Relaxed structures: Fm-3m Pd(110) on P4/mmm TiAl(110)

3 cells of Pd(110) on 2 of TiAl(110), with [001] along [1-10]; the film is strained by +1.8% and −1.8% in the plane and −0.1% along its normal. The learned potential PET-MAD placed the film on the substrate, for up to three pairs of terminations. DFT then relaxed up to 6 Å on each side of the interface, with the rest of the substrate held and the rest of the film rigid, and the same atoms of each slab alone.

The interface (Al12Pd27Ti12), relaxed in r2SCAN+rVV10:
51
Lattice="3.9686 0 0 0 8.1226 0 0 0 35.84" pbc="T T F"
Ti 1.981 -0.001 6.613
Al 3.966 2.028 6.615
Ti 1.981 4.061 6.613
Al 3.966 6.089 6.615
Al 1.984 2.029 8.547
Al 1.984 6.091 8.547
Ti 0.001 4.059 8.583
Ti 0.001 8.121 8.583
Al 3.968 2.03 10.547
Al 3.968 6.091 10.547
Ti 1.984 0 10.551
Ti 1.984 4.061 10.551
Ti 3.967 4.084 12.502
Al 1.983 6.092 12.527
Ti 3.967 8.099 12.502
Al 1.983 2.03 12.574
Al 3.966 2.031 14.497
Ti 1.982 4.156 14.502
Ti 1.982 8.028 14.502
Al 3.966 6.092 14.586
Al 1.981 2.031 16.14
Al 1.981 6.092 16.437
Ti 3.965 0.32 17.017
Ti 3.965 3.743 17.018
Pd 1.979 2.032 18.436
Pd 1.98 4.727 18.405
Pd 1.98 7.46 18.404
Pd 3.964 0.673 19.721
Pd 3.964 3.392 19.721
Pd 3.964 6.094 19.749
Pd 1.979 2.033 21.157
Pd 1.979 4.738 21.151
Pd 1.979 7.452 21.151
Pd 3.963 0.679 22.519
Pd 3.963 3.39 22.519
Pd 3.963 6.096 22.515
Pd 1.979 2.034 23.899
Pd 1.979 4.742 23.899
Pd 1.979 7.45 23.899
Pd 3.964 0.68 25.241
Pd 3.964 3.388 25.241
Pd 3.964 6.095 25.241
Pd 1.98 2.036 26.606
Pd 1.98 4.743 26.606
Pd 1.98 7.451 26.606
Pd 3.965 0.679 28.017
Pd 3.965 3.387 28.017
Pd 3.965 6.094 28.017
Pd 1.982 2.031 29.276
Pd 1.982 4.739 29.276
Pd 1.982 7.446 29.276

The strained slab of Fm-3m Pd(110) alone (Pd27), relaxed in r2SCAN+rVV10:
27
Lattice="3.9686 0 0 0 8.1226 0 0 0 24" pbc="T T F"
Pd 1.977 2.032 6.621
Pd 1.977 4.739 6.62
Pd 1.977 7.447 6.62
Pd 3.961 0.679 7.863
Pd 3.961 3.387 7.862
Pd 3.961 6.094 7.862
Pd 1.976 2.035 9.278
Pd 1.976 4.743 9.278
Pd 1.976 7.45 9.278
Pd 3.96 0.683 10.641
Pd 3.96 3.391 10.641
Pd 3.96 6.098 10.641
Pd 1.976 2.038 12.008
Pd 1.976 4.746 12.008
Pd 1.976 7.453 12.008
Pd 3.961 0.684 13.35
Pd 3.961 3.392 13.35
Pd 3.961 6.099 13.35
Pd 1.977 2.039 14.715
Pd 1.977 4.747 14.715
Pd 1.977 7.455 14.715
Pd 3.962 0.683 16.126
Pd 3.962 3.39 16.126
Pd 3.962 6.098 16.126
Pd 1.979 2.035 17.384
Pd 1.979 4.742 17.384
Pd 1.979 7.45 17.384
